Relaxed point defects in Cu2ZnSiTe4 (I-42m)

Each is one defect in a periodic cell, named by the atoms that it adds and removes. Nearby atoms may have rearranged, and its site needn't be the most stable one. Unless it was free, the lattice is the bulk crystal's, which may come from another functional.

Al in place of one Si atom (AlCu32Si15Te64Zn16, charge -1), relaxed in r2SCAN:
128
Lattice="0 -11.9562 -11.9004 -11.9562 0 -11.9004 11.9562 0 -11.9004" pbc="T T T"
Zn -0.001 -11.954 -35.679
Te 1.482 -10.476 -31.32
Zn 2.971 -8.986 -29.773
Si 0.001 -5.989 -29.755
Zn -2.97 -8.987 -29.718
Te -1.474 -10.484 -28.183
Te 4.532 -10.514 -28.209
Te 1.445 -7.426 -28.209
Cu -2.997 -11.951 -26.768
Cu -5.972 -8.969 -26.779
Cu -0.007 -8.96 -26.769
Cu -0.002 -2.992 -26.774
Te 1.545 -10.415 -25.357
Te -4.441 -10.416 -25.333
Te 7.52 -10.415 -25.342
Te -1.543 -7.517 -25.333
Te 4.437 -7.522 -25.343
Te 1.543 -4.44 -25.342
Zn -5.977 -11.949 -23.797
Si -2.994 -8.966 -23.805
Si 2.982 -8.973 -23.809
Zn -5.978 -5.979 -23.798
Zn -0.01 -5.98 -23.799
Zn 5.978 -5.978 -23.795
Te -7.519 -10.412 -22.273
Te -1.544 -10.415 -22.266
Te 4.436 -10.409 -22.262
Te -4.437 -7.525 -22.256
Te 1.545 -7.523 -22.261
Te 7.525 -7.526 -22.259
Te -1.549 -4.442 -22.275
Te 4.429 -4.432 -22.259
Te 10.41 -10.408 -22.245
Te 1.545 -1.549 -22.245
Cu -8.96 -11.949 -20.835
Cu -5.984 -8.969 -20.826
Cu -0.003 -8.968 -20.829
Cu 5.98 -8.97 -20.821
Cu -8.965 -5.983 -20.824
Cu -2.992 -5.977 -20.828
Cu 2.986 -5.977 -20.821
Cu 8.97 -5.982 -20.82
Cu -5.974 -2.991 -20.826
Cu -0.013 -3.002 -20.837
Cu 5.973 -2.989 -20.82
Te -4.532 -10.509 -19.392
Te 1.447 -10.511 -19.394
Te 7.431 -10.511 -19.393
Te -7.423 -7.426 -19.386
Te -1.449 -7.424 -19.394
Te 4.532 -7.424 -19.392
Te 10.511 -7.43 -19.392
Te -4.531 -4.533 -19.387
Te 1.444 -4.528 -19.394
Te 7.424 -4.534 -19.391
Te -1.481 -1.482 -19.424
Te 4.526 -1.446 -19.394
Si -5.978 -5.979 -17.862
Si -0.003 -5.97 -17.855
Zn -2.97 -2.971 -17.876
Si -5.968 -0.002 -17.855
Al -0.001 -0.001 -17.861
Si 5.968 0 -17.856
Zn -2.992 -8.965 -17.849
Zn 2.991 -8.965 -17.845
Si 5.976 -5.979 -17.846
Zn -8.965 -2.991 -17.848
Zn 2.969 -2.97 -17.821
Zn 8.964 -2.992 -17.846
Te -1.446 -10.514 -16.308
Te 4.537 -10.515 -16.311
Te -4.535 -7.42 -16.311
Te 1.442 -7.421 -16.312
Te 7.421 -7.423 -16.32
Te -7.419 -4.537 -16.311
Te -1.445 -4.532 -16.309
Te 4.531 -4.536 -16.32
Te 10.512 -4.539 -16.311
Te 1.473 -1.476 -16.285
Te -4.53 -1.445 -16.31
Te 7.418 -1.446 -16.312
Cu -5.977 -8.97 -14.879
Cu 0.001 -8.967 -14.873
Cu -8.968 -5.98 -14.879
Cu -2.987 -5.977 -14.878
Cu 2.99 -5.977 -14.879
Cu 8.965 -5.985 -14.879
Cu -5.975 -2.988 -14.879
Cu 0.012 -3.001 -14.867
Cu 5.972 -2.993 -14.879
Cu -8.966 0 -14.873
Cu 2.999 -0.012 -14.872
Cu 8.964 -0.004 -14.874
Te 7.516 -4.442 -13.45
Te -1.542 -1.547 -13.457
Te 1.541 -10.416 -13.438
Te -1.541 -7.519 -13.44
Te 4.441 -7.519 -13.45
Te -4.434 -4.436 -13.441
Te 1.544 -4.444 -13.431
Te -7.517 -1.544 -13.441
Te 4.443 -1.544 -13.432
Te 10.416 -1.542 -13.437
Si -2.983 -8.974 -11.901
Si 2.993 -8.963 -11.907
Zn 0.008 -5.978 -11.896
Si -8.975 -2.984 -11.901
Si -2.984 -2.984 -11.906
Si 2.994 -2.995 -11.904
Si 8.96 -2.995 -11.909
Zn 0 -0.002 -11.914
Zn 5.977 -0.008 -11.897
Te 1.547 -7.518 -10.371
Te -1.547 -4.436 -10.36
Te 4.436 -4.436 -10.356
Te -4.437 -1.549 -10.358
Te 1.545 -1.546 -10.364
Te 7.516 -1.547 -10.373
Cu 0.011 -8.957 -8.931
Cu 0.001 -2.992 -8.928
Cu -2.99 0 -8.928
Cu 2.992 -0.002 -8.928
Cu 8.958 -0.01 -8.936
Te 1.449 -4.533 -7.491
Te -1.447 -1.449 -7.494
Te 4.534 -1.449 -7.492
Si -0.002 0 -5.954
Te 1.442 -1.444 -4.409

Ni in place of one Cu atom (Cu11NiSi6Te24Zn6, charge +1, atomic moments summing to 1.7 μB), relaxed in r2SCAN+rVV10:
48
Lattice="2.9735 -8.9206 -5.9212 2.9735 8.9206 -5.9212 8.9206 -2.9735 5.9212" pbc="T T T"
Cu 5.945 -2.97 -8.881
Ni 5.883 2.905 -8.865
Te 10.425 -1.452 -7.468
Te 4.539 4.51 -7.478
Te 7.361 -4.512 -7.441
Te 4.498 -1.471 -7.437
Te 7.405 1.473 -7.447
Si 5.923 -5.969 -5.913
Zn 8.899 -2.984 -5.918
Si 5.927 0.005 -5.917
Zn 2.978 2.974 -5.931
Te 7.404 -7.374 -4.388
Te 10.482 -4.481 -4.393
Te 7.364 -1.451 -4.383
Te 13.35 -1.446 -4.437
Te 10.45 1.43 -4.382
Te 4.504 1.457 -4.381
Te 7.384 4.506 -4.363
Te 4.508 7.393 -4.372
Te 4.452 -4.55 -4.324
Cu 5.954 -8.892 -2.963
Cu 8.946 -5.929 -2.977
Cu 5.928 -2.997 -2.958
Cu 2.984 -0.005 -2.971
Cu 8.913 -0.015 -2.97
Cu 11.898 2.965 -2.961
Cu 11.932 -2.969 -2.943
Cu 5.943 2.975 -2.938
Te 10.37 -7.486 -1.554
Te 1.531 1.519 -1.559
Te 7.495 -4.417 -1.547
Te 4.421 -1.528 -1.53
Te 10.369 -1.532 -1.543
Te 7.479 1.521 -1.541
Te 10.365 4.407 -1.548
Si 8.899 -8.905 -0.03
Zn 11.867 -5.966 0.026
Zn 5.971 -5.918 0.02
Si 2.994 -2.958 0.02
Si 8.92 -2.963 -0.005
Zn 0.028 -0.029 -0.029
Zn 5.954 -0.001 0.005
Si 8.919 2.97 -0.008
Te 10.354 -4.407 1.536
Te 7.485 -1.528 1.536
Te 10.377 1.54 1.52
Cu 8.938 0.005 2.945
Cu 5.945 -2.967 2.965

Ni in place of one Cu atom (Cu11NiSi6Te24Zn6, atomic moments summing to 0.9 μB), relaxed in r2SCAN+rVV10:
48
Lattice="2.9735 -8.9206 -5.9212 2.9735 8.9206 -5.9212 8.9206 -2.9735 5.9212" pbc="T T T"
Cu 5.948 -2.966 -8.88
Te 7.391 -4.515 -7.471
Te 4.5 -1.454 -7.451
Te 10.432 -1.431 -7.471
Te 7.333 1.5 -7.477
Te 4.548 4.432 -7.48
Si 5.934 -5.937 -5.929
Zn 2.984 -2.984 -5.896
Zn 8.906 -2.975 -5.933
Zn 14.857 -2.953 -5.909
Si 5.937 0.004 -5.923
Zn 2.979 2.971 -5.917
Si 5.947 5.938 -5.917
Te 7.383 -7.375 -4.392
Te 4.511 -4.51 -4.35
Te 10.455 -4.5 -4.399
Te 7.391 -1.436 -4.396
Te 13.328 -1.436 -4.351
Te 4.502 1.434 -4.38
Te 10.45 1.438 -4.397
Te 7.396 4.5 -4.382
Te 4.507 7.396 -4.389
Ni 2.971 -5.949 -3.007
Cu 8.933 -5.947 -2.972
Cu 5.967 -2.97 -2.959
Cu 2.976 -0.01 -2.96
Cu 8.926 -0.01 -2.964
Cu 5.957 2.96 -2.963
Cu 5.922 -8.878 -2.943
Cu 11.887 -2.984 -2.949
Cu 11.916 2.933 -2.942
Cu 8.917 5.946 -2.947
Te 10.371 -7.48 -1.533
Te 7.493 -4.418 -1.542
Te 4.415 -1.545 -1.535
Te 10.36 -1.543 -1.525
Te 1.53 1.524 -1.541
Te 7.482 1.52 -1.538
Te 10.376 4.4 -1.539
Si 8.927 -8.923 -0.003
Zn 5.947 -5.948 -0.019
Si 8.914 -2.974 0.013
Zn 5.931 0 -0.002
Si 8.92 2.969 -0.001
Te 10.357 -4.421 1.545
Te 7.472 -1.526 1.538
Te 10.366 1.536 1.534
Cu 8.929 0.001 2.959

Ni in place of one Cu atom (Cu11NiSi6Te24Zn6, charge +2, atomic moments summing to 0.9 μB), relaxed in r2SCAN+rVV10:
48
Lattice="2.9735 -8.9206 -5.9212 2.9735 8.9206 -5.9212 8.9206 -2.9735 5.9212" pbc="T T T"
Cu 5.949 -2.968 -8.888
Ni 5.892 2.905 -8.87
Te 10.427 -1.452 -7.474
Te 7.409 1.475 -7.453
Te 4.54 4.503 -7.49
Te 7.366 -4.505 -7.441
Te 4.499 -1.471 -7.445
Si 5.928 -5.97 -5.921
Zn 8.907 -2.979 -5.92
Si 5.931 0.009 -5.926
Zn 2.986 2.979 -5.935
Te 7.409 -7.373 -4.39
Te 10.487 -4.479 -4.396
Te 7.365 -1.451 -4.388
Te 13.355 -1.436 -4.441
Te 10.454 1.432 -4.382
Te 4.503 1.456 -4.384
Te 7.388 4.509 -4.363
Te 4.515 7.391 -4.373
Te 4.456 -4.552 -4.328
Cu 5.959 -8.889 -2.973
Cu 8.949 -5.921 -2.983
Cu 5.929 -2.993 -2.965
Cu 11.942 -2.961 -2.956
Cu 2.986 -0.004 -2.975
Cu 8.915 -0.013 -2.977
Cu 5.943 2.98 -2.946
Te 10.377 -7.477 -1.557
Te 1.524 1.513 -1.56
Te 10.374 4.413 -1.551
Te 7.486 -4.422 -1.549
Te 4.43 -1.521 -1.527
Te 10.379 -1.525 -1.548
Te 7.478 1.522 -1.547
Si 8.902 -8.902 -0.04
Zn 11.877 -5.963 0.027
Zn 5.969 -5.922 0.024
Si 2.997 -2.962 0.01
Si 8.927 -2.962 -0.017
Zn 0.031 -0.03 -0.02
Zn 5.964 0.002 0.01
Si 8.926 2.976 -0.018
Te 10.356 -4.406 1.533
Te 7.492 -1.531 1.535
Te 10.377 1.539 1.516
Cu 8.941 0.007 2.941
Cu 8.93 -5.95 2.953
Cu 5.951 -2.962 2.96

Ni in place of one Cu atom (Cu31NiSi16Te64Zn16, charge -1), relaxed in r2SCAN+rVV10:
128
Lattice="0 -11.8941 -11.8424 -11.8941 0 -11.8424 11.8941 0 -11.8424" pbc="T T T"
Cu 2.962 -11.878 -32.555
Te 1.401 -10.395 -31.217
Si 0.033 -11.875 -29.633
Zn 2.937 -8.947 -29.632
Te -1.437 -10.459 -28.087
Te 4.499 -10.453 -28.079
Te 1.435 -7.383 -28.087
Cu -2.967 -11.893 -26.653
Cu 0.002 -8.923 -26.661
Cu 2.966 -5.952 -26.653
Cu 5.941 -8.924 -26.648
Te -4.411 -10.364 -25.223
Te 1.53 -10.364 -25.226
Te 7.465 -10.37 -25.221
Te -1.526 -7.48 -25.227
Te 4.413 -7.477 -25.222
Te 1.531 -4.417 -25.224
Zn -5.956 -11.882 -23.674
Si 8.943 -8.96 -23.664
Si -2.974 -8.917 -23.692
Si 2.973 -8.924 -23.691
Zn 5.955 -5.955 -23.675
Zn -0.002 -5.946 -23.683
Si 2.965 -2.97 -23.682
Zn 11.867 -11.859 -23.646
Te -7.49 -10.353 -22.154
Te 7.489 -7.488 -22.154
Te -1.534 -4.41 -22.151
Te 4.416 -4.412 -22.152
Te -1.536 -10.359 -22.149
Te 4.412 -10.359 -22.147
Te 10.413 -10.322 -22.068
Te -4.411 -7.483 -22.146
Te 1.537 -7.482 -22.148
Te 1.535 -1.527 -22.145
Cu 8.934 -11.885 -20.729
Cu -5.952 -8.923 -20.725
Cu 0.001 -8.921 -20.722
Cu 5.954 -8.922 -20.725
Cu 8.932 -5.963 -20.714
Cu -2.971 -5.945 -20.723
Cu 2.979 -5.947 -20.721
Cu 0 -2.968 -20.723
Cu 5.946 -2.974 -20.718
Te 10.495 -7.446 -19.375
Te -4.506 -10.451 -19.295
Te 1.444 -10.453 -19.295
Te 7.399 -10.452 -19.301
Te -7.396 -7.392 -19.302
Te -1.441 -7.388 -19.295
Te 4.51 -7.391 -19.296
Te -4.503 -4.505 -19.295
Te 1.444 -4.503 -19.299
Te 7.397 -4.51 -19.301
Te -1.441 -1.44 -19.293
Te 4.498 -1.437 -19.301
Si 5.95 -11.886 -17.77
Zn -2.974 -8.922 -17.753
Zn 2.975 -8.917 -17.753
Zn 8.957 -8.892 -17.791
Si -5.952 -5.956 -17.771
Si 11.859 -5.966 -17.791
Si 0.005 -5.946 -17.762
Si 5.952 -5.944 -17.764
Zn -2.966 -2.97 -17.758
Zn 2.974 -2.968 -17.754
Zn 8.921 -2.977 -17.756
Si 5.941 -0.002 -17.764
Te -1.438 -10.453 -16.218
Te 4.508 -10.456 -16.22
Te -4.508 -7.386 -16.222
Te 1.441 -7.385 -16.219
Te 7.397 -7.386 -16.236
Te -7.385 -4.511 -16.227
Te -1.438 -4.513 -16.221
Te 4.509 -4.504 -16.23
Te 10.455 -4.498 -16.223
Te -4.511 -1.438 -16.227
Te 1.439 -1.447 -16.222
Te 7.388 -1.44 -16.231
Cu 2.967 -11.888 -14.792
Cu 0.003 -8.919 -14.786
Cu 5.957 -8.917 -14.808
Cu -2.968 -5.955 -14.791
Cu 2.982 -5.944 -14.798
Cu 8.923 -5.944 -14.804
Cu -5.948 -2.975 -14.801
Cu 0.006 -2.982 -14.793
Cu 5.951 -2.973 -14.801
Cu 2.976 -0.004 -14.803
Cu 8.916 -0.002 -14.798
Te 1.532 -10.359 -13.356
Te -1.531 -7.483 -13.358
Te 4.433 -7.473 -13.379
Te -4.414 -4.415 -13.377
Te 1.535 -4.425 -13.364
Te 7.479 -4.419 -13.376
Te -7.48 -1.532 -13.375
Te -1.53 -1.531 -13.38
Te 4.422 -1.529 -13.376
Te 10.363 -1.524 -13.365
Si 2.949 -8.88 -11.822
Zn 0.026 -5.982 -11.805
Zn 5.946 -5.945 -11.84
Si -2.969 -2.976 -11.839
Si 2.978 -2.976 -11.849
Si 8.917 -2.97 -11.848
Zn 0.002 -0.001 -11.84
Zn 5.951 -0.002 -11.838
Te -1.536 -4.42 -10.305
Te 4.41 -4.416 -10.305
Te -4.418 -1.533 -10.308
Te 1.535 -1.539 -10.307
Te 7.486 -1.532 -10.303
Te 1.48 -7.521 -10.225
Ni -0.001 -8.921 -8.887
Cu 2.965 -5.959 -8.892
Cu 0.001 -2.982 -8.882
Cu 5.948 -2.975 -8.884
Cu -2.975 -0.001 -8.88
Cu 2.975 -0.003 -8.88
Te 1.442 -4.511 -7.453
Te -1.44 -1.445 -7.459
Te 4.506 -1.445 -7.454
Zn 2.964 -2.98 -5.921
Si -0.006 0 -5.92
Te 1.44 -1.435 -4.382
Cu -0.002 -2.965 -2.953

One interstitial H atom (Cu12HSi6Te24Zn6, charge +1), loosely relaxed in r2SCAN+rVV10:
49
Lattice="2.9735 -8.9206 -5.9212 2.9735 8.9206 -5.9212 8.9206 -2.9735 5.9212" pbc="T T T"
Cu 5.937 -2.969 -8.872
H 8.205 0.336 -8.016
Te 7.375 -4.503 -7.466
Te 4.484 -1.448 -7.467
Te 4.498 4.482 -7.476
Te 10.456 -1.476 -7.407
Te 7.226 1.614 -7.269
Si 5.918 -5.942 -5.949
Zn 8.877 -3.004 -5.9
Si 5.843 -0.054 -5.831
Te 7.449 -7.309 -4.43
Te 4.515 -4.487 -4.401
Te 10.463 -4.481 -4.381
Te 7.383 -1.433 -4.362
Te 13.311 -1.448 -4.408
Te 10.46 1.434 -4.36
Te 7.367 4.522 -4.371
Te 4.462 7.361 -4.443
Te 4.471 1.461 -4.346
Cu 6.264 -9.177 -3.299
Cu 2.946 -5.928 -3.041
Cu 11.895 2.978 -2.952
Cu 8.91 5.953 -2.961
Cu 8.956 -5.915 -2.933
Cu 5.942 -2.972 -2.95
Cu 11.889 -2.957 -2.943
Cu 2.957 -0.016 -2.947
Cu 8.917 0.004 -2.945
Cu 5.945 2.979 -2.941
Te 1.516 1.527 -1.558
Te 10.37 -7.485 -1.549
Te 7.492 -4.396 -1.547
Te 4.415 -1.53 -1.534
Te 10.355 -1.528 -1.528
Te 7.481 1.538 -1.543
Te 10.35 4.413 -1.549
Si 8.925 -8.89 -0.003
Zn 11.863 -5.946 0.003
Si 2.971 -2.988 -0.032
Si 8.917 -2.958 0.014
Zn 5.969 -0.005 -0.014
Zn 11.866 0.008 0.002
Si 8.909 2.989 -0.001
Zn 6.057 -5.847 0.095
Te 10.35 -4.412 1.538
Te 7.474 -1.526 1.542
Te 10.353 1.554 1.533
Cu 8.927 0.005 2.944
Zn 8.895 -2.954 5.879

One interstitial H atom (Cu12HSi6Te24Zn6, charge -1), relaxed in r2SCAN+rVV10:
49
Lattice="2.9735 -8.9206 -5.9212 2.9735 8.9206 -5.9212 8.9206 -2.9735 5.9212" pbc="T T T"
Cu 6.013 -2.93 -8.861
Te 7.426 -4.503 -7.452
Te 4.522 -1.427 -7.465
Te 10.511 -1.409 -7.482
Te 7.424 1.463 -7.451
Te 4.53 4.53 -7.475
Zn 8.965 -2.932 -5.959
Si 5.968 -5.941 -5.916
Si 5.964 0.018 -5.935
Zn 3.006 2.992 -5.946
Zn 8.921 2.993 -5.864
Si 5.951 5.953 -5.902
Te 7.449 -7.334 -4.39
Te 4.531 -4.474 -4.401
Te 7.398 -1.444 -4.425
Te 13.385 -1.4 -4.406
Te 4.508 1.441 -4.414
Te 10.507 1.484 -4.366
Te 4.547 7.431 -4.38
Te 10.417 -4.373 -4.326
Te 7.418 4.562 -4.348
Cu 6.011 -8.875 -2.966
Cu 3.014 -5.917 -2.959
Cu 5.958 -2.949 -2.955
Cu 2.983 0.005 -2.965
Cu 8.966 -0.023 -3.039
Cu 5.944 2.997 -3.018
Cu 8.906 -5.84 -2.905
Cu 11.955 -2.904 -2.945
Cu 11.856 3.062 -2.86
Te 7.449 1.475 -1.673
Te 10.388 -7.452 -1.562
Te 7.447 -4.376 -1.474
Te 4.409 -1.534 -1.525
Te 10.375 -1.508 -1.529
Te 1.552 1.48 -1.47
Te 10.231 4.281 -1.37
Zn 5.985 0.009 -0.051
Zn 11.813 5.842 -0.065
Si 8.951 -8.878 0.003
Zn 11.879 -5.917 -0.001
Si 8.925 -2.932 0.032
Si 8.48 2.533 0.406
H 7.606 1.659 1.276
Te 10.35 -4.401 1.551
Te 7.508 -1.49 1.567
Te 10.496 1.49 1.595
Cu 6.06 -3.005 3.039
Cu 9.026 -0.018 3.016

One interstitial H atom (Cu12HSi6Te24Zn6, atomic moments summing to 0.6 μB), loosely relaxed in r2SCAN+rVV10:
49
Lattice="2.9735 -8.9206 -5.9212 2.9735 8.9206 -5.9212 8.9206 -2.9735 5.9212" pbc="T T T"
Cu 5.912 -2.979 -8.878
H 8.14 0.342 -7.896
Te 7.368 -4.503 -7.474
Te 4.418 -1.498 -7.485
Te 4.511 4.501 -7.486
Te 10.44 -1.487 -7.422
Te 7.28 1.764 -7.289
Si 5.916 -5.933 -5.949
Zn 8.867 -3.016 -5.897
Si 5.898 -0.076 -5.883
Zn 3.006 2.973 -5.91
Te 7.426 -7.322 -4.42
Te 4.502 -4.467 -4.426
Te 10.446 -4.489 -4.399
Te 13.309 -1.462 -4.404
Te 10.465 1.413 -4.36
Te 4.491 1.459 -4.364
Te 7.372 4.529 -4.376
Te 4.459 7.359 -4.425
Te 7.424 -1.514 -4.323
Cu 6.19 -9.123 -3.225
Cu 2.939 -5.909 -3.083
Cu 2.967 0.004 -2.959
Cu 8.949 -5.924 -2.939
Cu 5.938 -3.011 -2.926
Cu 11.872 -2.964 -2.95
Cu 8.915 -0.014 -2.94
Cu 5.942 2.986 -2.95
Te 7.48 1.541 -1.556
Te 10.355 4.404 -1.555
Te 10.359 -7.491 -1.542
Te 7.512 -4.399 -1.521
Te 4.419 -1.525 -1.547
Te 10.392 -1.502 -1.514
Te 1.508 1.523 -1.545
Si 8.917 -8.917 -0.013
Zn 11.846 -5.943 -0.012
Si 2.976 -2.971 -0.029
Si 8.938 -2.934 0.007
Zn 5.964 0.006 -0.022
Si 8.911 2.979 0.002
Zn 6.092 -5.846 0.096
Te 10.354 -4.402 1.539
Te 7.47 -1.513 1.537
Te 10.367 1.525 1.504
Cu 8.928 0.01 2.947
Cu 8.923 -5.946 2.958
Cu 5.942 -2.969 2.962
Zn 8.893 -2.969 5.889

One interstitial F atom (Cu12FSi6Te24Zn6, charge +1), loosely relaxed in r2SCAN+rVV10:
49
Lattice="2.9735 -8.9206 -5.9212 2.9735 8.9206 -5.9212 8.9206 -2.9735 5.9212" pbc="T T T"
Cu 5.922 -2.931 -8.869
Te 7.34 -4.477 -7.454
Te 10.589 -1.61 -7.484
Te 4.471 -1.389 -7.475
Te 4.517 4.431 -7.421
F 8.491 0.297 -7.34
Te 7.05 1.827 -7.236
Si 5.904 -5.933 -5.938
Zn 8.879 -2.938 -5.945
Zn 14.827 -2.94 -5.922
Si 5.944 5.968 -5.894
Si 5.761 0.078 -5.836
Te 7.399 -7.315 -4.4
Te 10.418 -4.454 -4.398
Te 4.51 -4.423 -4.43
Te 13.261 -1.422 -4.425
Te 7.362 -1.343 -4.436
Te 10.396 1.436 -4.448
Te 4.465 7.407 -4.407
Te 4.365 1.476 -4.265
Te 7.341 4.566 -4.289
Cu 6.326 -9.232 -3.28
Cu 2.901 -5.858 -3.147
Cu 5.955 -2.89 -2.994
Cu 11.856 -2.942 -2.96
Cu 8.894 0.03 -2.96
Cu 11.914 2.87 -3
Cu 8.912 -5.889 -2.95
Cu 2.872 -0.031 -2.891
Cu 5.898 2.99 -2.918
Te 10.334 -7.455 -1.564
Te 7.457 -4.354 -1.567
Te 4.385 -1.531 -1.53
Te 10.336 -1.503 -1.543
Te 7.452 1.547 -1.539
Te 1.459 1.557 -1.526
Te 10.444 4.324 -1.526
Si 8.885 -8.905 -0.066
Zn 11.85 -5.911 -0.034
Si 8.903 -2.943 -0.006
Zn 5.909 0.023 -0.005
Si 8.874 3 0.003
Zn 5.957 -5.76 0.082
Zn 11.805 -0.001 0.058
Te 10.325 -4.421 1.527
Te 7.475 -1.499 1.512
Te 10.323 1.589 1.551
Cu 6.113 -3.068 2.937
Cu 8.899 0.034 2.946

One interstitial F atom (Cu12FSi6Te24Zn6, atomic moments summing to 0.7 μB), loosely relaxed in r2SCAN+rVV10:
49
Lattice="2.9735 -8.9206 -5.9212 2.9735 8.9206 -5.9212 8.9206 -2.9735 5.9212" pbc="T T T"
Cu 5.929 -2.947 -8.867
Te 7.359 -4.497 -7.459
Te 10.605 -1.616 -7.498
Te 4.495 -1.399 -7.463
Te 4.453 4.55 -7.461
F 8.449 0.18 -7.219
Te 6.982 1.903 -7.209
Zn 8.897 -2.938 -5.956
Si 5.911 -5.931 -5.924
Zn 14.823 -2.942 -5.917
Si 5.855 0.069 -5.861
Si 5.917 5.984 -5.9
Te 7.372 -7.347 -4.381
Te 10.429 -4.476 -4.4
Te 4.501 -4.43 -4.422
Te 7.368 -1.403 -4.408
Te 13.262 -1.42 -4.423
Te 10.394 1.436 -4.45
Te 4.457 7.422 -4.394
Te 4.393 1.445 -4.293
Te 7.346 4.576 -4.32
Cu 6.222 -9.172 -3.162
Cu 2.84 -5.808 -3.156
Cu 8.912 -5.913 -2.964
Cu 11.873 -2.96 -2.959
Cu 5.945 -2.926 -2.958
Cu 8.902 0.008 -2.973
Cu 5.914 2.984 -2.953
Cu 2.887 -0.018 -2.896
Te 7.475 -4.373 -1.551
Te 7.466 1.543 -1.553
Te 10.335 -7.459 -1.549
Te 4.387 -1.524 -1.522
Te 10.368 -1.498 -1.547
Te 1.47 1.556 -1.517
Te 10.409 4.355 -1.526
Si 8.87 -8.919 -0.065
Zn 11.866 -5.9 -0.039
Zn 5.95 -5.824 0.038
Si 8.922 -2.931 -0.02
Zn 5.91 0.042 -0.009
Zn 11.874 0.014 0.031
Si 8.891 2.986 0.001
Te 10.333 -4.4 1.517
Te 7.487 -1.489 1.498
Te 10.346 1.564 1.543
Cu 8.886 -5.973 2.883
Cu 6.105 -3.052 2.9
Cu 8.906 0.033 2.955

One interstitial F atom (Cu32FSi16Te64Zn16, charge -1), loosely relaxed in r2SCAN+rVV10:
129
Lattice="0 -11.8941 -11.8424 -11.8941 0 -11.8424 11.8941 0 -11.8424" pbc="T T T"
Cu -2.932 -11.84 -32.549
Te 1.453 -10.451 -31.147
Si -5.957 -11.893 -29.592
Te -1.432 -10.452 -28.074
Te 4.515 -10.452 -28.076
Te 1.448 -7.385 -28.078
Cu -2.94 -6.003 -26.719
Cu -2.967 -11.893 -26.648
Cu 2.984 -11.893 -26.645
Cu -5.961 -8.932 -26.627
Cu 0.007 -8.916 -26.647
Te -4.408 -10.37 -25.216
Te 1.534 -10.365 -25.222
Te 7.493 -10.355 -25.238
Te -1.521 -7.477 -25.215
Te 4.423 -7.481 -25.215
Te 1.546 -4.413 -25.235
Zn 5.958 -11.866 -23.688
Si -2.968 -8.925 -23.679
Si 2.975 -8.925 -23.684
Si 8.922 -8.925 -23.684
Zn 0.035 -5.947 -23.683
Zn 5.95 -5.948 -23.677
Si 2.971 -2.978 -23.682
Si -3.298 -3.307 -23.424
F -4.32 -4.324 -22.498
Te 4.41 -10.362 -22.151
Te 10.393 -10.337 -22.158
Te -4.376 -7.472 -22.16
Te 1.556 -1.51 -22.156
Te -1.521 -10.369 -22.148
Te -7.464 -10.347 -22.147
Te 1.539 -7.495 -22.147
Te 7.48 -7.483 -22.145
Te -1.396 -4.456 -22.098
Te 4.416 -4.42 -22.144
Cu -8.897 -11.884 -20.725
Cu 2.973 -11.892 -20.714
Cu -5.922 -8.899 -20.739
Cu 0.009 -8.934 -20.713
Cu 5.946 -8.927 -20.724
Cu -2.88 -5.978 -20.691
Cu 2.975 -5.955 -20.723
Cu 5.952 -2.978 -20.721
Cu 0.056 -2.943 -20.702
Te 1.447 -10.458 -19.273
Te -4.499 -10.441 -19.304
Te 7.386 -10.45 -19.285
Te -7.372 -7.38 -19.303
Te 4.498 -7.404 -19.297
Te 10.456 -7.391 -19.299
Te -4.497 -4.505 -19.33
Te 1.449 -4.52 -19.285
Te 7.399 -4.504 -19.29
Te -1.44 -1.445 -19.305
Te 4.507 -1.449 -19.295
Te -1.431 -7.444 -19.24
Si -5.936 -11.892 -17.774
Zn -8.907 -8.912 -17.769
Zn 8.921 -8.922 -17.764
Si 5.945 -5.956 -17.776
Si -5.923 -5.927 -17.779
Zn -2.987 -2.99 -17.778
Zn 2.971 -2.981 -17.762
Si 0.002 -0.002 -17.774
Zn -2.961 -8.963 -17.71
Zn 2.976 -8.924 -17.735
Si 0.005 -5.965 -17.749
Zn -8.954 -2.962 -17.715
Zn 8.925 -2.974 -17.732
Te -1.457 -10.511 -16.173
Te 4.494 -10.469 -16.2
Te -4.503 -7.378 -16.228
Te 1.432 -7.405 -16.2
Te 7.367 -7.42 -16.244
Te -7.376 -4.509 -16.229
Te -1.436 -4.504 -16.23
Te 4.48 -4.534 -16.244
Te 10.482 -4.508 -16.223
Te -4.499 -1.441 -16.229
Te 1.448 -1.435 -16.231
Te 7.391 -1.419 -16.222
Cu 5.901 -2.951 -14.874
Cu -5.939 -8.914 -14.807
Cu -0.014 -8.947 -14.786
Cu 2.971 -5.968 -14.784
Cu -8.907 -5.95 -14.808
Cu -2.965 -5.945 -14.802
Cu -5.941 -2.971 -14.802
Cu 0.01 -2.974 -14.806
Cu -8.943 -0.019 -14.785
Cu 11.816 -2.945 -14.703
Cu 8.956 -0.09 -14.702
Te 7.445 -4.46 -13.574
Te 1.493 -10.407 -13.352
Te -1.527 -7.475 -13.369
Te 4.399 -7.504 -13.354
Te -4.411 -4.417 -13.375
Te 1.533 -4.416 -13.375
Te -7.471 -1.535 -13.369
Te -1.524 -1.533 -13.383
Te 4.428 -1.529 -13.376
Te 10.214 -1.689 -13.208
Zn 5.996 -5.905 -11.903
Zn 11.788 -0.109 -11.89
Si 2.95 -8.949 -11.849
Zn 0.007 -5.95 -11.833
Si -2.967 -2.973 -11.845
Si 2.977 -2.973 -11.84
Zn -5.946 0.001 -11.834
Zn 0.004 -0.001 -11.838
Te 1.557 -7.468 -10.304
Te -1.528 -4.409 -10.302
Te 4.428 -4.382 -10.318
Te -4.407 -1.537 -10.301
Te 1.535 -1.526 -10.308
Te 7.45 -1.402 -10.258
Cu 0.022 -8.902 -8.884
Cu -2.97 -5.948 -8.88
Cu 3.007 -5.924 -8.897
Cu 0.009 -2.969 -8.875
Cu 5.927 -2.888 -8.853
Cu -2.965 -0.001 -8.873
Te 1.462 -4.504 -7.463
Te -1.438 -1.447 -7.441
Te 4.464 -1.437 -7.401
Si 0.009 -5.938 -5.933
Si -0.001 -0.008 -5.894
Te 1.392 -1.463 -4.333
